Relaxed surfaces of USO6 (P-1)

Miller indices refer to the conventional cell with roughly a = 5.2 Å, b = 6.8 Å, c = 6.9 Å, alpha = 100.6°, beta = 96.5°, gamma = 106.8°. A slab's termination, or an adsorbate's site, needn't be the most stable one. Unless it was free, the lattice is the bulk crystal's, which may come from another functional.

A (100) slab (36 O, 6 S and 6 U atoms), relaxed in r2SCAN+rVV10:
48
Lattice="6.7822 0 0 1.27 6.6895 0 0 0 30.8727" pbc="T T F"
O 4.816 2.712 7.669
O 3.96 0.337 9.259
U 4.922 2.483 9.4
O 7.083 3.409 9.467
O 6.733 0.611 9.599
O 2.614 2.817 9.663
O 4.593 4.777 9.791
S 1.447 3.321 10.403
S 4.902 6.093 10.364
O 1.734 4.654 10.947
O 3.74 6.61 11.106
O 5.162 2.082 11.151
O 6.046 5.985 11.298
U 0.165 0.235 11.353
O 1.129 2.401 11.52
O 3.936 4.1 12.742
O 1.548 6.674 13.085
O 3.11 1.682 14.296
U 4.059 3.846 14.472
O 6.23 4.765 14.513
O 5.854 2.003 14.652
O 1.758 4.163 14.734
O 3.768 6.123 14.869
S 2.783 0.764 15.414
S 7.368 4.68 15.458
O 7.654 6.012 16.004
O 1.611 1.281 16.139
O 4.297 3.442 16.221
O 3.921 0.68 16.359
U 6.093 1.599 16.4
O 7.041 3.762 16.577
O 3.091 5.46 17.788
O 6.215 1.345 18.131
O 2.24 3.044 19.353
U 3.204 5.209 19.519
O 5.375 6.15 19.575
O 4.99 3.363 19.722
O 7.682 5.524 19.766
O 1.635 0.791 19.926
S 1.923 2.124 20.47
S 6.52 6.041 20.509
O 5.558 0.668 21.082
O 0.756 2.628 21.21
O 3.419 4.834 21.273
O 3.068 2.036 21.405
U 5.23 2.961 21.472
O 6.192 5.108 21.613
O 5.335 2.733 23.203
